Relaxed point defects in La2Hf2O5S2 (I4/mmm)

Each is one defect in a periodic cell, named by the atoms that it adds and removes. Nearby atoms may have rearranged, and its site needn't be the most stable one. Unless it was free, the lattice is the bulk crystal's, which may come from another functional.

One interstitial La atom (Hf18La19O45S18, charge +3), loosely relaxed in r2SCAN:
100
Lattice="12.083 0 0 0 12.083 0 6.0415 6.0415 12.0481" pbc="T T T"
O 4.017 4.017 0.014
O 8.041 4.019 0.011
O 12.08 4.017 0.013
O 4.018 8.041 0.011
O 8.267 8.267 0.015
O 11.853 8.274 0.014
O 11.848 11.847 0.014
O 8.273 11.852 0.015
O 4.018 12.08 0.012
La 10.056 10.056 0.296
Hf 4.019 4.019 1.936
Hf 8.044 4.018 1.934
Hf 12.076 4.019 1.935
Hf 4.018 8.044 1.934
Hf 4.018 12.077 1.935
Hf 7.991 7.992 1.976
Hf 12.128 7.993 1.974
Hf 7.992 12.128 1.975
Hf 12.126 12.126 1.974
O 10.061 8.165 2.271
O 8.161 10.061 2.272
O 11.971 10.061 2.289
O 10.06 11.968 2.286
O 8.055 2.017 2.443
O 12.065 2.016 2.439
O 8.06 6.021 2.441
O 12.059 6.023 2.44
O 2.016 8.057 2.444
O 6.021 8.059 2.441
O 2.015 12.066 2.439
O 6.021 12.059 2.441
O 4.019 2.006 2.479
O 2.006 4.019 2.479
O 6.033 4.021 2.479
O 10.06 4.017 2.478
O 4.022 6.033 2.478
O 4.017 10.061 2.479
La 6.016 6.015 4.123
La 10.055 5.995 4.122
La 14.108 6.011 4.12
La 5.997 10.055 4.122
La 10.061 10.061 4.14
La 14.119 10.066 4.116
La 6.013 14.105 4.122
La 10.064 14.121 4.113
La 14.103 14.102 4.124
S 12.07 8.047 4.82
S 8.056 8.055 4.818
S 8.053 12.07 4.82
S 12.06 12.067 4.821
S 4.019 4.019 4.949
S 8.04 4.011 4.933
S 12.08 4.021 4.932
S 4.01 8.038 4.931
S 4.023 12.078 4.93
S 10.06 6.043 7.14
S 6.044 10.061 7.14
S 10.058 10.059 7.121
S 14.079 10.056 7.137
S 10.057 14.079 7.136
S 6.039 6.039 7.2
S 14.081 6.039 7.198
S 6.04 14.085 7.201
S 14.082 14.089 7.204
La 4.02 4.022 7.963
La 8.067 4.021 7.972
La 12.053 4.021 7.971
La 4.02 8.068 7.972
La 8.061 8.062 7.973
La 12.059 8.064 7.972
La 4.019 12.055 7.97
La 8.062 12.058 7.974
La 12.061 12.057 7.967
O 8.047 6.031 9.637
O 12.073 6.03 9.636
O 6.03 8.047 9.637
O 10.06 8.046 9.602
O 14.089 8.047 9.636
O 8.047 10.06 9.603
O 12.072 10.061 9.602
O 16.101 10.061 9.599
O 6.03 12.073 9.637
O 10.062 12.072 9.6
O 14.09 12.072 9.633
O 8.048 14.09 9.634
O 12.072 14.089 9.632
O 10.061 16.101 9.599
O 16.101 5.99 9.668
O 16.102 14.133 9.673
O 5.989 16.102 9.668
O 14.132 16.102 9.673
Hf 10.06 6.033 10.134
Hf 6.051 6.05 10.098
Hf 14.069 6.051 10.098
Hf 6.033 10.06 10.135
Hf 10.06 10.059 10.136
Hf 14.086 10.06 10.133
Hf 6.051 14.069 10.097
Hf 10.06 14.086 10.133
Hf 14.068 14.069 10.097

One interstitial Hf atom (Hf19La18O45S18, charge +4), loosely relaxed in r2SCAN:
100
Lattice="12.083 0 0 0 12.083 0 6.0415 6.0415 12.0481" pbc="T T T"
O 4.029 4.024 0.019
O 8.077 4.026 0.007
O 12.066 4.026 0.008
O 4.029 8.071 0.007
O 8.53 8.53 0.016
O 11.61 8.53 0.015
O 8.532 11.603 0.017
O 11.609 11.604 0.017
O 4.029 12.065 0.007
Hf 10.071 10.069 0.857
Hf 4.029 4.025 1.935
Hf 8.066 4.026 1.921
Hf 12.074 4.027 1.922
Hf 8.002 8.004 1.921
Hf 12.136 8.006 1.92
Hf 4.028 8.062 1.92
Hf 4.028 12.074 1.921
Hf 8.002 12.13 1.924
Hf 12.138 12.129 1.923
O 10.069 8.313 2.214
O 8.278 10.066 2.216
O 11.865 10.066 2.222
O 10.07 11.815 2.212
O 8.114 1.999 2.37
O 12.026 1.999 2.37
O 8.111 6.052 2.373
O 12.029 6.053 2.372
O 2.004 8.098 2.373
O 6.052 8.099 2.374
O 2.004 12.036 2.373
O 6.052 12.034 2.372
O 4.028 2.002 2.464
O 2.003 4.025 2.461
O 6.055 4.024 2.462
O 10.07 4.027 2.493
O 4.029 6.049 2.461
O 4.029 10.067 2.488
La 10.07 2.077 4.138
La 6.019 6.014 4.103
La 10.07 5.976 4.134
La 14.121 6.014 4.106
La 2.071 10.067 4.126
La 5.985 10.066 4.131
La 6.018 14.116 4.107
La 14.12 14.118 4.107
La 10.07 10.065 4.262
S 8.066 8.059 4.749
S 12.073 8.061 4.749
S 8.067 12.074 4.744
S 12.072 12.074 4.748
S 4.029 4.025 4.914
S 8.047 4.026 4.904
S 12.094 4.026 4.903
S 4.028 8.044 4.901
S 4.026 12.087 4.902
S 6.072 6.069 7.148
S 10.07 6.068 7.148
S 14.07 6.069 7.149
S 6.071 10.066 7.146
S 14.072 10.068 7.144
S 6.07 14.068 7.148
S 10.069 14.069 7.148
S 14.071 14.067 7.147
S 10.069 10.068 7.162
La 4.029 4.025 7.884
La 8.06 4.027 7.978
La 12.08 4.025 7.976
La 4.031 8.059 7.976
La 8.052 8.051 8.031
La 12.087 8.054 8.029
La 4.032 12.078 7.976
La 8.051 12.086 8.03
La 12.088 12.087 8.028
O 16.112 6.012 9.539
O 16.112 14.121 9.54
O 6.016 16.109 9.538
O 14.124 16.109 9.539
O 10.071 8.047 9.62
O 8.05 10.068 9.621
O 12.091 10.069 9.62
O 16.113 10.068 9.579
O 10.07 12.087 9.619
O 10.071 16.109 9.581
O 8.026 6.022 9.689
O 12.116 6.022 9.687
O 6.025 8.022 9.69
O 14.117 8.022 9.688
O 6.026 12.112 9.689
O 14.116 12.112 9.687
O 8.026 14.113 9.688
O 12.115 14.113 9.689
Hf 5.998 5.994 10.125
Hf 10.071 6.028 10.131
Hf 14.143 5.996 10.124
Hf 6.031 10.067 10.133
Hf 10.071 10.067 10.142
Hf 14.11 10.067 10.131
Hf 5.999 14.14 10.124
Hf 10.07 14.107 10.131
Hf 14.143 14.139 10.123

One interstitial Hf atom (Hf19La18O45S18, charge +3, atomic moments summing to 0.7 μB), loosely relaxed in r2SCAN:
100
Lattice="12.083 0 0 0 12.083 0 6.0415 6.0415 12.0481" pbc="T T T"
O 4.029 4.024 0.012
O 8.07 4.025 0.005
O 12.072 4.025 0.007
O 4.028 8.066 0.004
O 8.438 8.435 0.025
O 11.703 8.436 0.025
O 8.439 11.7 0.026
O 11.704 11.7 0.026
O 4.028 12.069 0.006
Hf 10.07 10.066 0.873
Hf 4.028 4.025 1.931
Hf 8.06 4.025 1.922
Hf 12.08 4.025 1.924
Hf 7.996 7.994 1.93
Hf 12.143 7.994 1.93
Hf 4.028 8.057 1.921
Hf 4.028 12.078 1.923
Hf 7.997 12.139 1.931
Hf 12.142 12.14 1.931
O 10.069 8.231 2.222
O 8.231 10.066 2.223
O 11.906 10.067 2.225
O 10.07 11.902 2.224
O 8.086 2.013 2.396
O 12.055 2.013 2.399
O 8.086 6.038 2.397
O 12.053 6.038 2.397
O 2.016 8.082 2.396
O 6.04 8.081 2.396
O 2.016 12.052 2.399
O 6.041 12.051 2.397
O 4.028 2.006 2.46
O 2.009 4.026 2.46
O 6.048 4.026 2.459
O 10.07 4.025 2.478
O 4.029 6.045 2.46
O 4.028 10.067 2.476
La 6.018 6.014 4.108
La 10.07 5.987 4.123
La 14.121 6.015 4.108
La 5.992 10.066 4.12
La 14.146 10.066 4.12
La 6.02 14.117 4.108
La 10.07 14.145 4.123
La 14.121 14.119 4.111
La 10.067 10.064 4.154
S 8.066 8.061 4.768
S 12.073 8.063 4.769
S 8.067 12.07 4.768
S 12.072 12.069 4.77
S 4.029 4.025 4.916
S 8.053 4.025 4.905
S 12.088 4.025 4.906
S 4.028 8.05 4.903
S 4.029 12.083 4.904
S 6.07 6.067 7.137
S 10.069 6.065 7.147
S 14.073 6.067 7.136
S 6.068 10.067 7.146
S 10.07 10.067 7.147
S 14.074 10.068 7.146
S 6.069 14.07 7.138
S 10.071 14.073 7.146
S 14.072 14.07 7.138
La 4.028 4.026 7.902
La 8.059 4.028 7.975
La 12.083 4.028 7.974
La 4.03 8.056 7.975
La 8.056 8.052 8.017
La 12.085 8.052 8.014
La 4.031 12.08 7.976
La 8.055 12.084 8.015
La 12.086 12.083 8.011
O 16.112 6.029 9.534
O 16.112 14.107 9.535
O 6.031 16.109 9.534
O 14.109 16.109 9.534
O 10.071 8.048 9.617
O 8.051 10.068 9.617
O 12.091 10.068 9.616
O 16.113 10.068 9.585
O 10.071 12.087 9.616
O 10.071 16.109 9.585
O 8.03 6.026 9.677
O 12.112 6.026 9.677
O 6.029 8.027 9.676
O 14.112 8.026 9.675
O 6.03 12.108 9.677
O 14.112 12.108 9.676
O 8.03 14.11 9.675
O 12.112 14.109 9.675
Hf 6.002 5.998 10.131
Hf 10.071 6.031 10.129
Hf 14.14 5.999 10.132
Hf 6.034 10.067 10.129
Hf 10.071 10.068 10.133
Hf 14.108 10.067 10.127
Hf 6.002 14.137 10.131
Hf 10.071 14.104 10.127
Hf 14.139 14.136 10.131

O in place of one La atom (Hf18La17O46S18, charge -1), loosely relaxed in r2SCAN:
99
Lattice="12.083 0 0 0 12.083 0 6.0415 6.0415 12.0481" pbc="T T T"
O 4.027 4.018 0
O 8.053 4.018 0
O 3.97 8.087 0.038
O 8.112 8.087 0.038
Hf 4.029 4.011 1.911
Hf 8.052 4.011 1.911
Hf 12.082 4.031 1.906
Hf 12.082 8.042 1.891
Hf 12.081 12.04 1.938
Hf 4.033 12.063 1.921
Hf 8.048 12.063 1.922
Hf 4.021 8.043 1.96
Hf 8.06 8.044 1.96
O 4.032 2 2.431
O 8.048 1.999 2.428
O 12.08 2.013 2.374
O 2.016 4.017 2.422
O 10.064 4.017 2.422
O 12.083 6.033 2.434
O 2.005 8.03 2.449
O 10.076 8.03 2.447
O 12.082 10.029 2.396
O 2.031 12.069 2.393
O 10.05 12.067 2.392
O 6.04 4.013 2.489
O 4.035 6.015 2.471
O 8.047 6.015 2.468
O 6.04 8.028 2.452
O 4.035 10.058 2.471
O 8.045 10.058 2.47
O 6.04 12.068 2.473
La 10.098 14.063 3.998
La 14.059 14.068 3.999
La 6.043 6.006 4.098
La 10.077 6.026 4.088
La 14.087 6.023 4.09
La 10.068 10.049 4.127
La 14.092 10.049 4.127
La 6.043 10.061 4.105
La 6.043 14.085 4.106
S 12.08 12.05 4.713
S 12.079 4.015 4.887
S 4.039 8.023 4.891
S 8.041 8.022 4.894
S 12.082 8.044 4.903
S 3.999 12.11 4.918
S 8.083 12.109 4.923
S 3.962 3.952 4.975
S 8.122 3.952 4.973
S 6.042 6.038 7.131
S 10.084 6.042 7.138
S 14.082 6.047 7.14
S 6.039 10.094 7.133
S 10.584 13.803 7.127
S 13.575 13.804 7.127
S 6.038 14.082 7.146
S 10.069 10.086 7.175
S 14.097 10.077 7.174
O 12.078 13 7.465
La 4.042 4.069 8.009
La 8.039 4.067 8.012
La 4.006 8.091 7.961
La 8.084 8.095 7.96
La 12.078 8.163 7.973
La 8.119 12.041 8.006
La 16.038 12.041 8.004
La 12.082 4.097 8.073
O 8.065 14.15 9.503
O 16.098 14.15 9.501
O 10.014 16.127 9.536
O 14.15 16.128 9.536
O 8.041 6.035 9.595
O 12.084 6.043 9.638
O 16.124 6.034 9.596
O 10.019 8.047 9.611
O 14.146 8.048 9.608
O 6.043 8.057 9.603
O 8.039 10.059 9.583
O 16.125 10.058 9.582
O 6.037 12.089 9.603
O 6.04 16.131 9.582
O 12.083 9.906 9.751
O 9.902 12.112 9.773
O 14.262 12.111 9.775
O 12.082 14.352 9.861
Hf 6.041 6.067 10.126
Hf 10.059 6.068 10.109
Hf 14.108 6.068 10.111
Hf 6.041 10.071 10.102
Hf 10.115 10.123 10.096
Hf 14.05 10.123 10.096
Hf 6.041 14.095 10.058
Hf 10.111 14.076 10.157
Hf 14.053 14.076 10.157
O 6.041 10.086 12.034
O 6.04 14.088 12
O 6.041 18.113 12.043
O 10.078 18.1 12.042
O 14.086 18.099 12.043

O in place of one La atom (Hf18La17O46S18, charge -3), loosely relaxed in r2SCAN:
99
Lattice="12.083 0 0 0 12.083 0 6.0415 6.0415 12.0481" pbc="T T T"
O 4.018 4.016 0.003
O 8.093 4 0.016
O 12.088 4.049 0.018
O 12.089 8.039 0.018
O 4.018 8.07 0.002
O 8.092 8.084 0.014
O 4.005 12.084 0.05
O 8.095 12.083 0.042
O 12.091 12.081 0.032
Hf 4.054 4.037 1.912
Hf 8.088 4.02 1.934
Hf 12.09 4.024 1.944
Hf 4.052 8.05 1.91
Hf 8.087 8.063 1.932
Hf 12.091 8.063 1.943
Hf 4.038 12.085 1.972
Hf 8.083 12.084 1.97
Hf 12.107 12.085 1.972
O 12.111 2.034 2.408
O 6.062 4.026 2.433
O 10.088 4.062 2.448
O 4.057 6.043 2.431
O 8.062 6.042 2.441
O 10.088 8.026 2.446
O 6.061 8.058 2.434
O 12.11 10.052 2.415
O 6.054 12.084 2.433
O 4.045 2.025 2.462
O 8.085 2.011 2.474
O 2.042 4.045 2.463
O 12.113 6.044 2.477
O 2.041 8.042 2.466
O 4.044 10.061 2.462
O 8.084 10.072 2.474
O 2.029 12.09 2.524
O 10.099 12.084 2.517
La 2.086 2.099 4.13
La 6.072 6.039 4.078
La 10.087 6.046 4.096
La 14.106 6.039 4.095
La 2.083 9.999 4.125
La 6.062 10.056 4.107
La 6.066 14.113 4.108
La 10.073 10.101 4.211
La 10.075 14.062 4.213
S 12.323 12.09 4.75
S 8.074 4.039 4.901
S 12.09 4.02 4.907
S 4.067 4.063 4.906
S 4.062 8.02 4.901
S 8.066 8.043 4.901
S 12.097 8.066 4.908
S 4.049 12.087 4.894
S 7.946 12.084 4.911
O 10.793 12.081 5.342
S 6.038 6.045 7.147
S 14.079 6.036 7.147
S 10.096 6.041 7.156
S 10.028 9.981 7.242
S 14.106 10.05 7.167
S 6.044 10.075 7.154
S 6.042 14.095 7.153
S 14.116 14.131 7.172
S 10.036 14.185 7.24
La 4.014 4.018 7.998
La 8.063 4.034 8.013
La 8.067 8.052 8.015
La 12.086 8.118 8.017
La 16.088 8.07 8
La 8.134 12.084 8.002
La 16.035 12.086 8
La 12.084 16.051 8.015
O 8.045 6.043 9.645
O 16.119 6.042 9.635
O 6.033 8.047 9.639
O 14.139 8.035 9.625
O 8.031 10.032 9.626
O 16.127 10.035 9.609
O 6.042 12.084 9.622
O 8.032 14.136 9.625
O 16.127 14.137 9.61
O 6.035 16.121 9.639
O 10.028 16.14 9.649
O 14.141 16.133 9.622
O 12.088 6.041 9.665
O 10.031 8.029 9.651
O 12.09 9.895 9.771
O 9.9 12.084 9.755
O 14.266 12.084 9.769
O 12.09 14.276 9.769
Hf 6.038 6.043 10.147
Hf 14.104 6.043 10.144
Hf 6.041 10.074 10.125
Hf 10.108 10.104 10.088
Hf 14.066 10.107 10.108
Hf 6.042 14.094 10.123
Hf 10.108 14.064 10.088
Hf 14.066 14.061 10.107
Hf 10.069 6.042 10.153

O in place of one La atom (Hf18La17O46S18, charge -5), relaxed in r2SCAN:
99
Lattice="12.083 0 0 0 12.083 0 6.0415 6.0415 12.0481" pbc="T T T"
O 3.803 3.558 0.011
O 3.804 8.504 0.012
O 4.056 12.077 0.014
Hf 3.994 3.995 1.832
Hf 3.994 8.077 1.836
Hf 8.052 4.02 1.881
Hf 12.092 4.022 1.905
Hf 8.051 8.053 1.882
Hf 12.092 8.051 1.905
Hf 4.02 12.078 1.928
Hf 8.056 12.078 1.899
Hf 12.089 12.079 1.945
O 6.022 4.016 2.345
O 6.023 8.056 2.345
O 8.041 2.009 2.395
O 12.086 2.023 2.388
O 2.008 4.018 2.445
O 10.072 4.033 2.405
O 3.986 6.036 2.392
O 8.044 6.036 2.359
O 12.092 6.036 2.405
O 10.072 8.04 2.405
O 2.008 8.055 2.445
O 8.043 10.064 2.395
O 12.086 10.051 2.387
O 2.026 12.079 2.414
O 6.036 12.078 2.413
O 10.057 12.078 2.375
O 4.026 2.002 2.499
O 4.025 10.072 2.499
La 6.011 6.035 4
La 2.036 6.036 4.057
La 10.063 6.036 4.057
La 6.029 10.044 4.051
La 10.075 10.051 4.081
La 14.097 10.063 4.128
La 6.03 14.112 4.05
La 10.074 14.105 4.082
La 14.098 14.094 4.128
S 12.098 4.037 4.845
S 8.015 4.055 4.802
S 8.014 8.016 4.803
S 12.098 8.035 4.845
S 8.039 12.077 4.795
S 12.084 12.078 4.758
S 4.044 4.042 4.894
S 4.044 8.032 4.891
S 4.039 12.078 4.9
S 10.02 9.939 6.944
S 10.021 14.215 6.946
S 10.09 6.037 7.045
S 6.087 6.036 7.138
S 14.086 6.036 7.135
S 6.059 10.047 7.099
S 6.06 14.11 7.101
S 14.141 10.032 7.16
S 14.139 14.123 7.162
La 8.139 12.077 7.8
La 4.044 4.014 7.97
La 4.043 8.058 7.968
La 8.158 8.085 8.027
La 12.026 8.145 8.009
La 16.076 12.079 7.984
La 12.025 16.009 8.013
La 8.16 16.07 8.032
O 9.937 12.071 9.079
O 10.088 7.996 9.502
O 10.088 16.169 9.5
O 8.08 6.038 9.631
O 12.114 6.039 9.615
O 16.15 6.034 9.602
O 14.161 8.038 9.591
O 6.09 8.052 9.619
O 16.166 10.017 9.568
O 8.103 10.111 9.619
O 6.021 12.076 9.572
O 8.106 14.038 9.623
O 16.166 14.138 9.569
O 6.094 16.101 9.621
O 14.158 16.117 9.593
O 14.316 12.077 9.741
O 12.096 9.931 9.767
O 12.094 14.219 9.771
Hf 6.08 6.036 10.102
Hf 10.105 6.039 10.113
Hf 14.11 6.036 10.07
Hf 6.111 10.082 10.079
Hf 14.086 10.1 10.06
Hf 6.113 14.071 10.079
Hf 14.085 14.054 10.06
Hf 10.194 10.431 10.255
Hf 10.198 13.705 10.261
O 10.563 12.07 11.399
O 14.101 6.037 12.02
O 14.166 10.026 12.016
O 6.066 10.095 12.027
O 6.067 14.058 12.027
O 14.166 14.129 12.016
O 6.058 18.119 12.043

O in place of one La atom (Hf18La17O46S18, charge -2, atomic moments summing to 0.7 μB), loosely relaxed in r2SCAN:
99
Lattice="12.083 0 0 0 12.083 0 6.0415 6.0415 12.0481" pbc="T T T"
O 4.003 4.004 0.012
O 8.079 3.999 0.017
O 12.085 4.01 0.037
O 4.006 8.077 0.009
O 8.081 8.089 0.019
O 12.084 8.08 0.04
O 3.974 12.085 0.04
O 12.107 12.085 0.052
Hf 4.018 4.026 1.926
Hf 8.054 4.023 1.933
Hf 4.022 8.051 1.921
Hf 8.057 8.06 1.936
Hf 8.032 12.084 1.922
Hf 12.081 4.017 1.965
Hf 12.081 8.067 1.967
Hf 4.001 12.083 1.968
Hf 12.047 12.085 1.982
O 6.033 4.022 2.442
O 4.027 6.039 2.444
O 8.055 6.041 2.437
O 6.035 8.055 2.437
O 6.012 12.082 2.433
O 10.03 12.083 2.391
O 4.001 2.012 2.473
O 8.042 2.01 2.463
O 12.084 2.008 2.508
O 2.011 4.035 2.471
O 10.065 4.018 2.47
O 12.074 6.042 2.472
O 2.013 8.046 2.465
O 10.067 8.065 2.468
O 4.007 10.066 2.465
O 8.043 10.074 2.462
O 12.082 10.077 2.517
O 1.974 12.082 2.584
La 6.047 6.044 4.082
La 10.061 6.048 4.111
La 14.098 6.044 4.11
La 14.156 10.049 4.144
La 6.05 10.061 4.106
La 10.039 10.079 4.139
La 6.045 14.098 4.109
La 10.036 14.093 4.136
La 14.138 14.099 4.155
O 11.551 12.107 4.417
S 4.036 4.035 4.91
S 8.043 4.04 4.897
S 12.083 4.012 4.916
S 4.042 8.042 4.912
S 8.043 8.044 4.897
S 12.085 8.073 4.916
S 4.088 12.082 4.915
S 8.039 12.084 4.902
S 12.59 12.024 5.75
S 6.041 6.048 7.145
S 10.087 6.044 7.139
S 14.081 6.043 7.154
S 6.048 10.08 7.155
S 10.055 10.06 7.161
S 14.118 10.083 7.173
S 6.047 14.094 7.156
S 10.064 14.104 7.162
S 14.12 14.102 7.176
La 4.036 4.03 8.004
La 8.075 4.019 7.991
La 4.032 8.07 8.005
La 8.074 8.072 7.987
La 12.068 8.123 8.011
La 8.132 12.085 8.001
La 16.085 12.09 8.037
La 12.066 16.047 8.013
O 8.046 6.047 9.631
O 12.076 6.047 9.638
O 16.126 6.05 9.633
O 6.041 8.047 9.635
O 10.034 8.039 9.608
O 14.139 8.049 9.586
O 8.04 10.03 9.613
O 16.132 10.032 9.608
O 8.041 14.143 9.613
O 16.134 14.145 9.609
O 6.043 16.127 9.639
O 10.033 16.134 9.611
O 14.141 16.128 9.589
O 6.043 12.088 9.657
O 12.088 9.902 9.766
O 9.898 12.085 9.766
O 14.277 12.088 9.779
O 12.09 14.273 9.767
Hf 10.059 6.044 10.139
Hf 14.094 6.046 10.105
Hf 6.051 10.067 10.14
Hf 10.109 10.11 10.106
Hf 14.06 10.113 10.117
Hf 6.052 14.107 10.143
Hf 10.111 14.06 10.102
Hf 14.063 14.063 10.119
Hf 6.049 6.045 10.157
O 14.071 6.044 12.046

O in place of one La atom (Hf18La17O46S18, charge -4, atomic moments summing to 0.9 μB), relaxed in r2SCAN:
99
Lattice="12.083 0 0 0 12.083 0 6.0415 6.0415 12.0481" pbc="T T T"
O 3.994 3.578 0.01
O 3.994 8.494 0.009
O 4.043 12.076 0.003
Hf 4.025 3.976 1.859
Hf 8.067 4.015 1.888
Hf 12.098 4.018 1.901
Hf 4.025 8.097 1.858
Hf 8.066 8.056 1.888
Hf 12.099 8.055 1.901
Hf 4.03 12.078 1.924
Hf 8.067 12.077 1.906
Hf 12.095 12.078 1.949
O 4.033 6.036 2.331
O 8.06 2.006 2.415
O 12.092 2.022 2.399
O 2.022 4.015 2.42
O 6.045 4.009 2.386
O 10.082 4.03 2.413
O 8.055 6.035 2.376
O 12.101 6.036 2.406
O 10.081 8.042 2.413
O 2.022 8.057 2.419
O 6.044 8.061 2.385
O 8.06 10.064 2.415
O 12.091 10.051 2.399
O 2.034 12.078 2.418
O 6.048 12.076 2.423
O 10.066 12.077 2.396
O 4.036 1.99 2.504
O 4.035 10.082 2.505
La 2.04 6.039 4.039
La 6.032 6.036 4.013
La 10.08 6.037 4.058
La 6.044 10.051 4.067
La 10.089 10.056 4.099
La 14.101 10.07 4.134
La 6.044 14.097 4.067
La 10.09 14.095 4.099
La 14.102 14.083 4.131
S 8.042 4.046 4.833
S 8.042 8.023 4.834
S 8.057 12.076 4.833
S 12.089 12.078 4.778
S 4.042 4.044 4.875
S 12.106 4.034 4.854
S 4.042 8.027 4.875
S 12.105 8.035 4.855
S 4.041 12.077 4.909
S 10.029 9.972 7.029
S 10.028 14.181 7.03
S 6.066 6.036 7.117
S 10.092 6.036 7.076
S 14.091 6.037 7.123
S 6.054 10.052 7.103
S 6.055 14.104 7.103
S 14.133 10.032 7.16
S 14.134 14.125 7.16
La 8.127 12.075 7.845
La 4.032 4.019 7.961
La 8.119 4.008 7.986
La 4.032 8.058 7.96
La 8.119 8.066 7.984
La 12.054 8.135 7.995
La 16.053 12.077 7.976
La 12.054 16.02 7.996
O 10.087 12.076 9.124
O 10.054 8.024 9.537
O 10.054 16.131 9.536
O 8.07 6.036 9.609
O 12.1 6.037 9.611
O 16.143 6.036 9.601
O 14.155 8.034 9.586
O 6.084 8.05 9.609
O 16.154 10.018 9.574
O 8.089 10.098 9.592
O 6.03 12.078 9.569
O 8.089 14.056 9.59
O 16.153 14.139 9.573
O 6.085 16.104 9.61
O 14.154 16.121 9.585
O 14.296 12.078 9.74
O 12.09 9.907 9.757
O 12.09 14.248 9.756
Hf 6.069 6.035 10.107
Hf 10.09 6.035 10.104
Hf 14.107 6.036 10.08
Hf 6.077 10.077 10.074
Hf 14.068 10.099 10.064
Hf 6.076 14.077 10.076
Hf 14.068 14.056 10.064
Hf 10.13 10.239 10.166
Hf 10.131 13.914 10.165
O 10.084 12.078 11.177
O 14.105 6.036 12.027
O 14.144 10.034 12.021
O 6.059 10.081 12.02
O 6.059 14.073 12.021
O 14.143 14.12 12.021
O 6.059 18.118 12.046

O in place of one Hf atom (Hf17La18O46S18, charge -2), loosely relaxed in r2SCAN:
99
Lattice="12.083 0 0 0 12.083 0 6.0415 6.0415 12.0481" pbc="T T T"
O 11.338 0.255 0.032
O 4.049 4.044 0.005
O 4.048 8.042 0.008
O 11.259 11.645 1.265
Hf 4.062 4.031 1.944
Hf 8.083 4.029 1.926
Hf 12.118 4.058 1.918
Hf 4.062 8.047 1.947
Hf 8.086 8.045 1.928
Hf 12.116 8.002 1.942
Hf 4.054 12.079 1.934
Hf 8.01 12.077 1.871
O 10.115 12.145 2.173
O 4.112 2.028 2.417
O 8.085 2.005 2.384
O 2.064 4.09 2.417
O 10.08 4.091 2.42
O 8.043 6.037 2.446
O 2.065 7.98 2.426
O 10.079 7.976 2.431
O 4.115 10.047 2.423
O 8.097 10.069 2.384
O 6.081 4.028 2.459
O 4.115 6.038 2.466
O 12.113 6.031 2.545
O 6.083 8.048 2.458
O 6.08 12.075 2.468
O 12.107 2.232 2.609
O 2.224 12.073 2.594
O 12.107 9.808 2.688
La 14.037 14.008 3.932
La 10.225 2.011 3.961
La 10.205 10.06 4.001
La 14.044 10.15 3.956
La 6.079 6.04 4.084
La 10.083 6.03 4.115
La 14.121 6.031 4.119
La 6.077 10.061 4.086
La 6.077 14.101 4.085
S 8.162 12.084 4.808
S 4.053 4.016 4.909
S 8.087 4.007 4.914
S 4.054 8.059 4.911
S 8.087 8.067 4.917
S 12.092 4.073 5.008
S 12.087 7.979 5.028
S 4.13 12.085 4.968
S 12.067 12.08 5.03
S 6.049 6.038 7.192
S 10.006 6.043 7.213
S 14.093 6.041 7.171
S 6.062 10.073 7.159
S 10.043 10.063 7.171
S 14.094 10.074 7.163
S 6.061 14.121 7.172
S 10.038 14.112 7.177
S 14.097 14.106 7.165
La 4.009 4.03 7.949
La 4.012 8.067 7.938
La 4.018 12.095 7.945
La 12.07 12.092 7.95
La 8.038 4.042 8.012
La 12.054 4.021 7.958
La 8.035 8.055 8.003
La 12.058 8.064 7.961
La 8.066 12.093 7.96
O 16.074 6.052 9.533
O 12.057 6.046 9.589
O 5.999 8.053 9.631
O 10.043 8.062 9.63
O 14.083 8.065 9.601
O 8.042 10.071 9.62
O 12.07 10.075 9.616
O 16.101 10.081 9.592
O 6.034 12.095 9.598
O 10.042 12.088 9.618
O 14.088 12.089 9.612
O 8.039 14.112 9.631
O 12.071 14.105 9.622
O 16.103 14.104 9.603
O 10.041 16.116 9.636
O 14.086 16.112 9.604
O 7.98 6.053 9.744
O 5.999 16.149 9.695
Hf 10.028 6.047 10.127
Hf 14.06 6.047 10.072
Hf 6.027 10.084 10.11
Hf 10.062 10.076 10.126
Hf 14.088 10.079 10.106
Hf 6.026 14.105 10.129
Hf 10.062 14.1 10.128
Hf 14.088 14.097 10.108
Hf 5.925 6.07 10.204
O 10.068 6.041 12.039
O 14 6.032 11.999
O 6.049 10.099 12.022
O 14.104 10.084 12.036
O 6.046 14.091 12.043
O 14.107 14.084 12.039
